Relaxed structures: MgH4O2Br2

In MgH4O2Br2, every Mg atom was replaced by Ca, Zn or Cd. Each began in the structure of MgH4O2Br2, and the atoms and the lattice relaxed within its symmetry.

MgH4O2Br2 (C2/m), relaxed in PBEsol:
{"group": "C2/m", "cell": {"a": 9.305, "b": 8.504, "c": 3.884, "beta": 114.39}, "sites": [["Br", "4i", 0.2225, 0, 0.7197], ["H", "8j", 0.0936, 0.3056, 0.0951], ["Mg", "2a", 0, 0, 0], ["O", "4g", 0, 0.2361, 0]]}

CaH4O2Br2 (C2/m), relaxed in PBEsol:
{"group": "C2/m", "cell": {"a": 9.701, "b": 9.049, "c": 4.223, "beta": 115.62}, "sites": [["Br", "4i", 0.2273, 0, 0.7257], ["Ca", "2a", 0, 0, 0], ["H", "8j", 0.0897, 0.3194, 0.0904], ["O", "4g", 0, 0.2529, 0]]}

CaH4O2Br2 (C2/m), relaxed in r2SCAN:
{"group": "C2/m", "cell": {"a": 9.813, "b": 9.198, "c": 4.218, "beta": 114.92}, "sites": [["Br", "4i", 0.2259, 0, 0.721], ["Ca", "2a", 0, 0, 0], ["H", "8j", 0.0868, 0.3154, 0.089], ["O", "4g", 0, 0.2513, 0]]}

ZnH4O2Br2 (C2/m), relaxed in PBEsol:
{"group": "C2/m", "cell": {"a": 7.753, "b": 8.724, "c": 3.774, "beta": 102.01}, "sites": [["Br", "4i", 0.2409, 0, 0.5867], ["H", "8j", 0.088, 0.2986, 0.155], ["O", "4g", 0, 0.232, 0], ["Zn", "2a", 0, 0, 0]]}

ZnH4O2Br2 (C2/m), relaxed in r2SCAN:
{"group": "C2/m", "cell": {"a": 7.703, "b": 8.871, "c": 3.786, "beta": 100.17}, "sites": [["Br", "4i", 0.2419, 0, 0.5651], ["H", "8j", 0.0825, 0.2947, 0.156], ["O", "4g", 0, 0.2303, 0], ["Zn", "2a", 0, 0, 0]]}

CdH4O2Br2 (C2/m), relaxed in PBEsol:
{"group": "C2/m", "cell": {"a": 9.407, "b": 9.124, "c": 3.97, "beta": 114.75}, "sites": [["Br", "4i", 0.2233, 0, 0.7215], ["Cd", "2a", 0, 0, 0], ["H", "8j", 0.0928, 0.3133, 0.0937], ["O", "4g", 0, 0.249, 0]]}

CdH4O2Br2 (C2/m), held on the lattice of MgH4O2Br2, relaxed in PBEsol:
{"group": "C2/m", "cell": {"a": 9.306, "b": 8.504, "c": 3.885, "beta": 114.4}, "sites": [["Br", "4i", 0.223, 0, 0.7201], ["Cd", "2a", 0, 0, 0], ["H", "8j", 0.0946, 0.3261, 0.0962], ["O", "4g", 0, 0.2581, 0]]}

CdH4O2Br2 (C2/m), held on the lattice of MgH4O2Br2, relaxed in r2SCAN:
{"group": "C2/m", "cell": {"a": 9.377, "b": 8.634, "c": 3.876, "beta": 113.88}, "sites": [["Br", "4i", 0.2238, 0, 0.7177], ["Cd", "2a", 0, 0, 0], ["H", "8j", 0.0917, 0.3225, 0.0952], ["O", "4g", 0, 0.2564, 0]]}
